Relaxed structures: P63/mmc BN(0001) on F-43m ZnSe(110)

16 cells of BN(0001) on 4 of ZnSe(110), with [14-50] along [1-1-2]; the film is strained by +4.7% and −0.8% in the plane and +0.6% along its normal. The learned potential PET-MAD placed the film on the substrate, for up to three pairs of terminations. DFT then relaxed up to 6 Å on each side of the interface, with the rest of the substrate held and the rest of the film rigid, and the same atoms of each slab alone.

The interface (96 B, 96 N, 40 Se and 40 Zn atoms), relaxed in r2SCAN+rVV10:
272
Lattice="3.9914 5.6447 0 -11.9743 5.6447 0 0 0 51.84" pbc="T T F"
Se -7.986 4.356 6.747
Se -3.995 4.356 6.747
Se -0.003 4.356 6.747
Se -7.986 10.001 6.747
Zn -5.992 3.236 7.379
Zn -2 3.236 7.379
Zn 1.991 3.236 7.379
Zn -5.992 8.88 7.379
Zn -7.982 5.633 8.816
Zn -3.991 5.633 8.816
Zn 0.001 5.633 8.816
Zn -7.982 11.277 8.816
Se -1.996 1.408 8.917
Se -9.979 7.052 8.917
Se -5.988 7.052 8.917
Se -1.996 7.052 8.917
Zn -5.986 2.833 10.915
Zn -1.994 2.833 10.915
Zn 1.997 2.833 10.915
Se -7.982 4.252 10.871
Se -3.991 4.252 10.871
Se 0.001 4.252 10.871
Zn -5.986 8.478 10.915
Se -7.982 9.897 10.871
Zn 0 0 12.885
Se -1.996 1.411 12.885
Zn -7.983 5.645 12.885
Zn -3.991 5.645 12.885
Zn 0 5.645 12.885
Se -9.979 7.056 12.885
Se -5.987 7.056 12.885
Se -1.996 7.056 12.885
Zn -5.987 2.822 14.881
Zn -1.996 2.822 14.881
Zn 1.996 2.822 14.881
Se -7.983 4.234 14.881
Se -3.991 4.234 14.881
Se 0 4.233 14.881
Zn -5.987 8.467 14.881
Se -7.983 9.878 14.881
Zn 0 0 16.876
Se -1.996 1.411 16.876
Zn -7.983 5.645 16.876
Zn -3.991 5.645 16.876
Zn 0 5.645 16.876
Se -9.979 7.056 16.876
Se -5.987 7.056 16.876
Se -1.996 7.056 16.876
Zn -5.987 2.822 18.872
Zn -1.996 2.822 18.872
Zn 1.996 2.822 18.872
Se -7.983 4.234 18.872
Se -3.991 4.234 18.872
Se 0 4.233 18.872
Zn -5.987 8.467 18.872
Se -7.983 9.878 18.872
Zn 0.001 0.013 20.846
Zn -7.983 5.657 20.846
Zn -3.992 5.655 20.847
Zn 0 5.655 20.849
Se -1.996 1.431 20.888
Se -9.977 7.077 20.886
Se -5.987 7.077 20.887
Se -1.997 7.074 20.884
Se -7.984 4.225 22.84
Se -3.991 4.227 22.844
Se -7.983 9.874 22.843
Se 0.002 4.232 22.851
Zn -1.996 8.447 22.944
Zn -9.978 8.45 22.95
Zn -1.994 2.805 22.95
Zn -5.988 8.447 22.951
Zn 0.003 0.396 24.402
Zn -7.985 6.039 24.396
Zn -3.992 6.041 24.399
Zn 0.001 6.043 24.415
Se -1.991 1.536 25.015
Se -9.976 7.179 25.013
Se -5.989 7.172 25.012
Se -1.997 7.182 25.01
N 1.767 3.874 28.35
N -4.973 4.229 28.349
B -1.058 4.589 28.348
N 0.017 5.64 28.341
B -8.787 9.176 28.349
N -7.712 10.228 28.339
B -0.057 0.357 28.371
N -1.476 0.698 28.379
B -1.804 2.119 28.364
N -3.224 2.465 28.369
B 0.691 2.826 28.361
B -6.046 3.176 28.367
N -0.728 3.171 28.353
N -7.465 3.523 28.351
B -3.553 3.883 28.357
B -7.788 4.943 28.359
N -2.478 4.934 28.35
N -9.209 5.287 28.35
B 1.439 5.294 28.358
B -5.298 5.649 28.358
N -6.716 5.994 28.365
B -2.8 6.356 28.371
B -9.541 6.707 28.364
N -4.222 6.697 28.359
N -10.962 7.052 28.382
B -0.306 7.061 28.372
B -7.043 7.413 28.367
N -1.723 7.404 28.399
N -8.463 7.756 28.362
B -4.549 8.117 28.362
N -5.968 8.462 28.375
B -6.292 9.879 28.355
N 0 0.431 31.639
B -1.419 0.775 31.638
N -1.742 2.195 31.64
B -3.162 2.54 31.639
N 0.753 2.903 31.639
B -0.668 3.245 31.639
N -5.985 3.254 31.641
B -7.406 3.598 31.639
N -3.49 3.959 31.639
B 1.827 3.952 31.637
B -4.91 4.305 31.64
N -0.995 4.665 31.638
N -7.731 5.017 31.638
B -2.416 5.008 31.639
B -9.149 5.361 31.639
N 1.498 5.37 31.639
N -5.236 5.725 31.638
B 0.08 5.715 31.638
B -6.656 6.067 31.638
N -2.74 6.427 31.64
N -9.478 6.78 31.639
B -4.16 6.774 31.64
B -10.898 7.126 31.639
N -0.247 7.135 31.641
N -6.981 7.486 31.639
B -1.667 7.479 31.64
B -8.401 7.83 31.637
N -4.49 8.193 31.639
B -5.909 8.538 31.639
N -8.728 9.25 31.638
N -6.232 9.957 31.639
B -7.653 10.301 31.639
B -0.066 0.349 34.888
B -1.812 2.113 34.888
N -3.233 2.458 34.889
B 0.682 2.819 34.888
B -6.053 3.172 34.888
N -0.738 3.163 34.889
B -3.559 3.877 34.888
N 1.756 3.869 34.889
N -4.979 4.222 34.889
B -1.064 4.583 34.888
B -7.799 4.936 34.888
N -2.485 4.927 34.889
N -9.22 5.28 34.889
B 1.431 5.288 34.888
B -5.305 5.641 34.888
N 0.01 5.633 34.889
N -6.725 5.986 34.889
B -2.81 6.347 34.888
N 2.505 6.339 34.889
B -9.546 6.7 34.888
N -4.231 6.691 34.889
N -10.966 7.044 34.889
B -0.316 7.052 34.888
B -7.051 7.405 34.888
N -1.736 7.397 34.889
N -8.472 7.75 34.889
B -4.556 8.111 34.888
N -5.977 8.455 34.889
B -8.797 9.169 34.888
N -3.482 9.161 34.889
B -6.303 9.875 34.888
N -7.723 10.219 34.889
N -0.057 0.357 38.144
B -1.478 0.701 38.144
N -1.803 2.121 38.144
B -3.224 2.465 38.144
N 0.691 2.827 38.144
N -6.044 3.179 38.144
B -0.729 3.171 38.144
B -7.465 3.524 38.144
N -3.55 3.885 38.144
B 1.765 3.876 38.144
B -4.97 4.229 38.144
N -1.055 4.591 38.144
N -7.79 4.943 38.144
B -2.476 4.935 38.144
B -9.211 5.288 38.144
N 1.44 5.296 38.144
N -5.296 5.649 38.144
B 0.019 5.64 38.144
B -6.717 5.993 38.144
N -2.801 6.354 38.144
N -9.537 6.707 38.144
B -4.222 6.699 38.144
B -10.957 7.052 38.144
N -0.307 7.06 38.144
N -7.042 7.413 38.144
B -1.727 7.404 38.144
B -8.463 7.757 38.144
N -4.547 8.118 38.144
B -5.968 8.463 38.144
N -8.788 9.177 38.144
N -6.294 9.883 38.144
B -7.714 10.227 38.144
B -0.078 0.341 41.533
B -1.825 2.105 41.533
N -3.244 2.449 41.534
B 0.67 2.81 41.533
B -6.066 3.163 41.533
N -0.75 3.155 41.534
B -3.571 3.869 41.533
N 1.745 3.86 41.534
N -4.991 4.213 41.534
B -1.076 4.574 41.533
B -7.812 4.927 41.533
N -2.496 4.919 41.534
N -9.231 5.271 41.534
B 1.418 5.28 41.533
B -5.317 5.633 41.533
N -0.001 5.624 41.534
N -6.737 5.977 41.534
B -2.822 6.338 41.533
N 2.493 6.33 41.534
B -9.558 6.691 41.533
N -4.242 6.683 41.534
N -10.978 7.035 41.534
B -0.328 7.044 41.533
B -7.063 7.397 41.533
N -1.748 7.388 41.534
N -8.483 7.741 41.534
B -4.569 8.102 41.533
N -5.988 8.447 41.534
B -8.81 9.161 41.533
N -3.494 9.152 41.534
B -6.315 9.866 41.533
N -7.735 10.211 41.534
N -0.055 0.378 44.899
B -1.475 0.723 44.899
N -1.801 2.142 44.899
B -3.221 2.487 44.899
N 0.694 2.848 44.899
N -6.042 3.2 44.899
B -0.727 3.192 44.899
B -7.462 3.545 44.899
N -3.547 3.906 44.899
B 1.768 3.898 44.899
B -4.968 4.251 44.899
N -1.053 4.612 44.899
N -7.788 4.964 44.899
B -2.473 4.957 44.899
B -9.208 5.309 44.899
N 1.442 5.317 44.899
N -5.294 5.67 44.899
B 0.022 5.662 44.899
B -6.714 6.015 44.899
N -2.799 6.375 44.899
N -9.534 6.728 44.899
B -4.219 6.72 44.899
B -10.955 7.073 44.899
N -0.304 7.081 44.899
N -7.04 7.434 44.899
B -1.725 7.426 44.899
B -8.46 7.779 44.899
N -4.545 8.139 44.899
B -5.965 8.484 44.899
N -8.786 9.198 44.899
N -6.291 9.903 44.899
B -7.712 10.248 44.899

The strained slab of P63/mmc BN(0001) alone (96 B and 96 N atoms), relaxed in r2SCAN+rVV10:
192
Lattice="3.9914 5.6447 0 -11.9743 5.6447 0 0 0 30.24" pbc="T T F"
B -0.042 0.376 6.736
N -1.462 0.721 6.735
B -1.788 2.14 6.736
N -3.208 2.485 6.735
B 0.707 2.845 6.736
B -6.029 3.198 6.736
N -0.713 3.19 6.735
N -7.449 3.543 6.735
B -3.534 3.904 6.736
N 1.781 3.896 6.735
N -4.954 4.249 6.735
B -1.039 4.609 6.736
B -7.775 4.962 6.736
N -2.46 4.954 6.735
N -9.195 5.307 6.735
B 1.455 5.315 6.736
B -5.28 5.668 6.736
N 0.035 5.66 6.735
N -6.7 6.013 6.735
B -2.786 6.373 6.736
B -9.521 6.726 6.736
N -4.206 6.718 6.735
N -10.941 7.071 6.735
B -0.291 7.079 6.736
B -7.027 7.431 6.736
N -1.711 7.424 6.735
N -8.447 7.777 6.735
B -4.532 8.137 6.736
N -5.952 8.482 6.735
B -8.773 9.195 6.736
B -6.278 9.901 6.736
N -7.698 10.246 6.735
N -0.02 0.417 10.104
B -1.439 0.762 10.104
N -1.766 2.181 10.104
B -3.185 2.526 10.104
N 0.729 2.887 10.104
N -6.007 3.24 10.104
B -0.691 3.231 10.104
B -7.426 3.584 10.104
N -3.512 3.945 10.104
B 1.804 3.937 10.104
B -4.932 4.29 10.104
N -1.018 4.651 10.104
N -7.753 5.004 10.104
B -2.437 4.995 10.104
B -9.173 5.348 10.104
N 1.477 5.356 10.104
N -5.258 5.709 10.104
B 0.058 5.701 10.104
B -6.678 6.054 10.104
N -2.764 6.415 10.104
N -9.499 6.768 10.104
B -4.183 6.76 10.104
B -10.919 7.112 10.104
N -0.269 7.12 10.104
N -7.005 7.473 10.104
B -1.689 7.465 10.104
B -8.424 7.818 10.104
N -4.51 8.179 10.104
B -5.93 8.523 10.104
N -8.751 9.237 10.104
N -6.256 9.943 10.104
B -7.676 10.287 10.104
B -0.041 0.397 13.493
N -1.461 0.741 13.494
B -1.787 2.161 13.493
N -3.207 2.505 13.494
B 0.708 2.866 13.493
B -6.028 3.219 13.493
N -0.713 3.211 13.494
N -7.448 3.563 13.494
B -3.533 3.925 13.493
N 1.782 3.916 13.494
N -4.954 4.269 13.494
B -1.039 4.63 13.493
B -7.774 4.983 13.493
N -2.459 4.975 13.494
N -9.195 5.327 13.494
B 1.456 5.336 13.493
B -5.279 5.689 13.493
N 0.036 5.68 13.494
N -6.7 6.033 13.494
B -2.785 6.394 13.493
B -9.52 6.747 13.493
N -4.205 6.739 13.494
N -10.941 7.091 13.494
B -0.29 7.1 13.493
N -1.711 7.444 13.494
B -7.026 7.453 13.493
N -8.446 7.797 13.494
B -4.531 8.158 13.493
N -5.952 8.503 13.494
B -8.772 9.217 13.493
B -6.277 9.922 13.493
N -7.698 10.267 13.494
B -1.452 0.749 16.75
B -3.199 2.513 16.75
B -0.704 3.218 16.75
B -7.439 3.571 16.75
B 1.791 3.924 16.75
B -4.945 4.277 16.75
B -2.45 4.982 16.75
B -9.186 5.335 16.75
B 0.044 5.688 16.75
B -6.691 6.041 16.75
B -4.196 6.746 16.75
B -10.932 7.099 16.75
B -1.702 7.452 16.75
B -8.437 7.805 16.75
B -5.943 8.51 16.75
B -7.689 10.274 16.75
N -0.032 0.404 16.75
N -1.778 2.168 16.75
N 0.717 2.874 16.75
N -6.019 3.227 16.75
N -3.524 3.932 16.75
N -1.03 4.638 16.75
N -7.765 4.991 16.75
N 1.465 5.344 16.75
N -5.27 5.696 16.75
N -2.776 6.402 16.75
N -9.511 6.755 16.75
N -0.281 7.107 16.75
N -7.017 7.46 16.75
N -4.522 8.166 16.75
N -8.763 9.224 16.75
N -6.268 9.93 16.75
B -0.053 0.388 20.139
N -1.473 0.733 20.139
B -1.799 2.152 20.139
N -3.219 2.496 20.139
B 0.696 2.858 20.139
B -6.04 3.211 20.139
N -0.724 3.202 20.139
N -7.46 3.555 20.139
B -3.545 3.916 20.139
N 1.77 3.908 20.139
N -4.965 4.261 20.139
B -1.051 4.622 20.139
B -7.786 4.975 20.139
N -2.471 4.966 20.139
N -9.206 5.319 20.139
B 1.444 5.327 20.139
B -5.292 5.68 20.139
N 0.024 5.672 20.139
N -6.711 6.024 20.139
B -2.797 6.386 20.139
B -9.533 6.739 20.139
N -4.217 6.73 20.139
N -10.952 7.083 20.139
B -0.302 7.091 20.139
B -7.038 7.444 20.139
N -1.722 7.436 20.139
N -8.458 7.788 20.139
B -4.543 8.15 20.139
N -5.963 8.494 20.139
B -8.784 9.208 20.139
B -6.29 9.914 20.139
N -7.709 10.258 20.139
N -0.029 0.425 23.505
B -1.45 0.77 23.504
B 1.045 1.476 23.504
N -1.776 2.189 23.505
B -3.196 2.534 23.504
N 0.719 2.895 23.505
N -6.016 3.248 23.505
B -0.701 3.24 23.504
B -7.437 3.593 23.504
B 1.793 3.946 23.504
N -3.522 3.953 23.505
B -4.942 4.298 23.504
N -1.027 4.659 23.505
N -7.763 5.012 23.505
B -2.448 5.004 23.504
B -9.183 5.357 23.504
N 1.467 5.364 23.505
N -5.268 5.717 23.505
B 0.047 5.71 23.504
B -6.688 6.062 23.504
N -2.773 6.423 23.505
N -9.509 6.776 23.505
B -4.194 6.768 23.504
N -0.279 7.128 23.505
N -7.014 7.481 23.505
B -1.699 7.473 23.504
B -8.435 7.826 23.504
N -4.52 8.187 23.505
B -5.94 8.532 23.504
N -8.761 9.245 23.505
N -6.266 9.951 23.505
B -7.686 10.296 23.504
